Relaxed surfaces of Ti5CuSb2 (I4/mcm)

Miller indices refer to the conventional cell with roughly a = 10.4 Å, c = 5.1 Å. A slab's termination, or an adsorbate's site, needn't be the most stable one. Unless it was free, the lattice is the bulk crystal's, which may come from another functional.

A (110) slab (8 Cu, 16 Sb and 40 Ti atoms), relaxed in r2SCAN:
64
Lattice="5.123 0 0 0 14.734 0 0 0 29.434" pbc="T T F"
Sb 0 8.531 7.279
Sb 0 13.57 7.279
Ti 1.208 11.05 7.57
Ti 3.915 11.05 7.57
Ti 2.561 8.409 8.855
Ti 2.561 13.692 8.855
Ti 0 0.861 9.122
Ti 0 6.506 9.122
Sb 0 3.683 9.296
Sb 2.561 11.05 9.88
Ti 2.561 2.013 10
Ti 2.561 5.354 10
Ti 0 9.49 9.991
Ti 0 12.611 9.991
Cu 1.296 7.431 11.095
Cu 3.827 7.431 11.095
Cu 1.296 14.67 11.095
Cu 3.827 14.67 11.095
Ti 0 2.18 11.954
Ti 0 5.187 11.954
Ti 2.561 9.51 12.162
Ti 2.561 12.591 12.162
Sb 2.561 3.683 12.251
Sb 0 11.05 12.33
Ti 2.561 1.012 13.135
Ti 2.561 6.355 13.135
Ti 0 8.428 13.202
Ti 0 13.673 13.202
Sb 0 1.273 14.651
Ti 1.285 3.683 14.677
Ti 3.838 3.683 14.677
Sb 0 6.094 14.651
Sb 2.561 8.639 14.783
Ti 1.276 11.05 14.757
Ti 3.847 11.05 14.757
Sb 2.561 13.462 14.783
Ti 2.561 1.061 16.232
Ti 2.561 6.306 16.232
Ti 0 8.379 16.299
Ti 0 13.722 16.299
Sb 2.561 3.683 17.104
Sb 0 11.05 17.183
Ti 0 2.143 17.272
Ti 0 5.224 17.272
Ti 2.561 9.547 17.48
Ti 2.561 12.554 17.48
Cu 1.266 0.064 18.339
Cu 3.857 0.064 18.339
Cu 1.266 7.303 18.339
Cu 3.857 7.303 18.339
Ti 2.561 2.122 19.443
Ti 2.561 5.245 19.443
Ti 0 9.381 19.434
Ti 0 12.72 19.434
Sb 0 3.683 19.555
Sb 2.561 11.05 20.138
Ti 2.561 8.229 20.312
Ti 2.561 13.872 20.312
Ti 0 1.042 20.579
Ti 0 6.325 20.579
Ti 1.353 3.683 21.864
Ti 3.77 3.683 21.864
Sb 2.561 1.164 22.156
Sb 2.561 6.203 22.156

A (110) slab (8 Cu, 16 Sb and 40 Ti atoms), relaxed in r2SCAN with the first 26 atoms held:
64
Lattice="5.123 0 0 0 14.734 0 0 0 27.8653" pbc="T T F"
Cu 1.281 0 11.033
Cu 3.842 0 11.033
Cu 1.281 7.367 11.033
Cu 3.842 7.367 11.033
Ti 0 2.115 12.065
Ti 0 5.252 12.065
Ti 2.561 9.482 12.065
Ti 2.561 12.619 12.065
Sb 2.561 3.683 12.299
Sb 0 11.05 12.299
Ti 2.561 1.031 13.148
Ti 2.561 6.336 13.148
Ti 0 8.398 13.148
Ti 0 13.703 13.148
Sb 0 1.265 14.717
Ti 1.281 3.683 14.717
Ti 3.842 3.683 14.717
Sb 0 6.102 14.717
Sb 2.561 8.632 14.717
Ti 1.281 11.05 14.717
Ti 3.842 11.05 14.717
Sb 2.561 13.469 14.717
Ti 2.561 1.031 16.286
Ti 2.561 6.336 16.286
Ti 0 8.398 16.286
Ti 0 13.703 16.286
Sb 2.561 1.263 7.257
Sb 2.561 6.104 7.257
Sb 0 8.63 7.257
Sb 0 13.471 7.257
Ti 1.328 3.683 7.541
Ti 3.795 3.683 7.541
Ti 1.233 11.05 7.541
Ti 3.89 11.05 7.541
Ti 0 1.053 8.822
Ti 0 6.314 8.822
Ti 2.561 8.42 8.822
Ti 2.561 13.681 8.822
Sb 0 3.683 9.844
Sb 2.561 11.05 9.844
Ti 2.561 2.089 9.977
Ti 2.561 5.278 9.977
Ti 0 9.456 9.977
Ti 0 12.645 9.977
Sb 2.561 3.683 17.144
Sb 0 11.05 17.144
Ti 0 2.226 17.417
Ti 0 5.141 17.417
Ti 2.561 9.593 17.417
Ti 2.561 12.508 17.417
Cu 1.281 0 18.258
Cu 3.842 0 18.258
Cu 1.281 7.367 18.258
Cu 3.842 7.367 18.258
Ti 2.561 2.039 19.421
Ti 2.561 5.328 19.421
Ti 0 9.406 19.421
Ti 0 12.695 19.421
Sb 0 3.683 20.107
Sb 2.561 11.05 20.107
Ti 0 0.868 20.286
Ti 0 6.499 20.286
Ti 2.561 8.235 20.286
Ti 2.561 13.866 20.286

A (100) slab (4 Cu, 8 Sb and 20 Ti atoms), relaxed in r2SCAN:
32
Lattice="5.123 0 0 0 10.4185 0 0 0 24.3588" pbc="T T F"
Sb 0 3.4 7.72
Sb 2.561 7.019 7.72
Ti 0 0.692 7.75
Ti 2.561 9.726 7.75
Ti 2.561 2.17 8.725
Ti 0 8.248 8.725
Ti 1.281 5.209 9.455
Ti 3.842 5.209 9.455
Cu 1.281 0 9.835
Cu 3.842 0 9.835
Ti 0 2.232 10.357
Ti 2.561 8.186 10.357
Sb 2.561 3.513 11.207
Sb 0 6.905 11.207
Ti 2.561 0.815 11.97
Ti 0 9.603 11.97
Ti 0 4.394 12.388
Ti 2.561 6.025 12.388
Sb 0 1.696 13.151
Sb 2.561 8.723 13.151
Ti 2.561 2.977 14.001
Ti 0 7.441 14.001
Cu 1.281 5.209 14.523
Cu 3.842 5.209 14.523
Ti 1.281 0 14.904
Ti 3.842 0 14.904
Ti 0 3.039 15.633
Ti 2.561 7.379 15.633
Sb 2.561 1.81 16.637
Ti 2.561 4.517 16.608
Ti 0 5.901 16.608
Sb 0 8.609 16.637

A (001) slab (8 Cu, 16 Sb and 40 Ti atoms), relaxed in r2SCAN:
64
Lattice="10.4185 0 0 0 10.4185 0 0 0 24.9459" pbc="T T F"
Ti 5.209 0 7.318
Cu 5.209 5.209 7.526
Sb 3.426 1.795 8.428
Sb 8.728 3.52 8.405
Sb 1.691 6.899 8.405
Sb 6.993 8.624 8.428
Ti 8.06 0.777 8.82
Ti 5.983 2.887 8.778
Ti 4.435 7.531 8.778
Ti 2.359 9.642 8.82
Ti 0.72 2.209 8.922
Ti 3.054 4.509 8.88
Ti 7.364 5.909 8.88
Ti 9.699 8.21 8.922
Ti 5.209 0 9.806
Ti 0 5.209 9.779
Cu 0 0 9.862
Cu 5.209 5.209 9.99
Ti 2.217 0.773 11.113
Ti 4.433 2.983 11.142
Ti 5.985 7.435 11.142
Ti 8.201 9.646 11.113
Ti 9.652 2.25 11.15
Ti 7.452 4.433 11.175
Ti 2.966 5.986 11.175
Ti 0.767 8.168 11.15
Sb 6.898 1.698 11.27
Sb 1.706 3.522 11.258
Sb 8.713 6.896 11.258
Sb 3.52 8.72 11.27
Cu 0 0 12.427
Ti 5.209 0 12.484
Ti 0 5.209 12.463
Cu 5.209 5.209 12.52
Sb 3.504 1.687 13.689
Sb 8.729 3.511 13.676
Sb 1.689 6.908 13.676
Sb 6.915 8.732 13.689
Ti 8.175 0.777 13.771
Ti 0.776 2.226 13.804
Ti 5.976 2.959 13.796
Ti 2.992 4.437 13.834
Ti 7.427 5.982 13.834
Ti 4.442 7.46 13.796
Ti 9.643 8.193 13.804
Ti 2.243 9.642 13.771
Cu 0 0 14.956
Ti 0 5.209 15.14
Cu 5.209 5.209 15.085
Ti 5.209 0 15.167
Ti 4.489 3.001 16.024
Ti 5.929 7.418 16.024
Ti 2.155 0.7 16.067
Ti 7.568 4.433 16.126
Ti 2.851 5.986 16.126
Ti 8.264 9.719 16.067
Ti 9.645 2.322 16.169
Ti 0.774 8.096 16.169
Sb 6.9 1.69 16.541
Sb 1.784 3.415 16.519
Sb 8.635 7.004 16.519
Sb 3.518 8.729 16.541
Cu 0 0 17.421
Ti 0 5.209 17.628

A (101) slab (12 Cu, 24 Sb and 60 Ti atoms), relaxed in r2SCAN:
96
Lattice="10.4185 0 0 0 11.6099 0 0 0 27.8156" pbc="T T F"
Sb 8.753 2.051 7.656
Ti 2.986 3.016 7.683
Sb 3.544 7.856 7.656
Ti 8.196 8.821 7.683
Ti 0.229 4.012 8.027
Ti 5.438 9.817 8.027
Ti 6.056 1.476 8.205
Ti 0.847 7.281 8.205
Sb 3.471 0.328 8.26
Cu 5.205 4.107 8.309
Sb 8.68 6.133 8.26
Cu 10.414 9.912 8.309
Ti 0.741 0.91 8.558
Ti 5.95 6.715 8.558
Ti 2.893 5.434 9.02
Ti 8.102 11.239 9.02
Ti 7.49 3.955 9.575
Ti 2.281 9.76 9.575
Ti 4.434 2.6 10.239
Sb 1.702 3.184 10.203
Ti 9.643 8.405 10.239
Sb 6.912 8.989 10.203
Ti 10.375 5.287 10.333
Ti 5.165 11.091 10.333
Cu 5.21 5.205 10.508
Cu 0.001 11.01 10.508
Ti 9.646 1.999 10.574
Ti 4.437 7.804 10.574
Sb 6.92 1.55 10.951
Sb 1.71 7.355 10.951
Ti 2.258 0.648 11.178
Ti 7.468 6.453 11.178
Ti 3.02 5.134 11.998
Ti 8.229 10.939 11.998
Sb 8.723 4.259 12.322
Sb 3.514 10.064 12.322
Ti 5.976 3.811 12.621
Ti 0.767 9.616 12.621
Cu 0.016 0.587 12.749
Cu 5.226 6.392 12.749
Ti 5.187 0.555 12.77
Ti 10.397 6.36 12.77
Ti 0.762 3.124 12.97
Ti 5.972 8.929 12.97
Sb 3.503 2.648 13.147
Sb 8.712 8.453 13.147
Ti 8.203 1.837 13.616
Ti 2.994 7.642 13.616
Ti 2.216 0.424 14.2
Ti 7.425 6.229 14.2
Sb 1.706 5.417 14.669
Sb 6.916 11.222 14.669
Ti 4.447 4.941 14.845
Ti 9.656 10.746 14.845
Ti 5.231 1.706 15.046
Ti 0.022 7.511 15.046
Cu 10.402 1.674 15.067
Cu 5.193 7.479 15.067
Ti 9.651 4.255 15.195
Ti 4.442 10.06 15.195
Sb 6.904 3.807 15.494
Sb 1.695 9.611 15.494
Ti 2.19 2.931 15.818
Ti 7.399 8.736 15.818
Ti 8.16 1.613 16.638
Ti 2.951 7.418 16.638
Sb 3.499 0.711 16.865
Sb 8.708 6.515 16.865
Ti 0.773 0.261 17.241
Ti 5.982 6.066 17.241
Cu -0.001 2.86 17.307
Cu 5.208 8.665 17.307
Ti 5.253 2.779 17.483
Ti 0.044 8.584 17.483
Sb 3.507 4.882 17.613
Ti 0.775 5.466 17.577
Sb 8.716 10.687 17.613
Ti 5.985 11.271 17.577
Ti 8.138 4.11 18.241
Ti 2.929 9.915 18.241
Ti 2.316 2.632 18.795
Ti 7.526 8.437 18.795
Ti 9.677 1.351 19.258
Ti 4.468 7.156 19.258
Cu 0.004 3.958 19.507
Cu 5.213 9.763 19.507
Ti 4.363 0.784 19.611
Sb 6.948 1.932 19.555
Ti 9.572 6.589 19.611
Sb 1.738 7.737 19.555
Ti 4.98 4.054 19.789
Ti 10.189 9.859 19.789
Ti 2.223 5.049 20.132
Ti 7.432 10.854 20.132
Sb 1.666 0.209 20.159
Sb 6.875 6.014 20.159
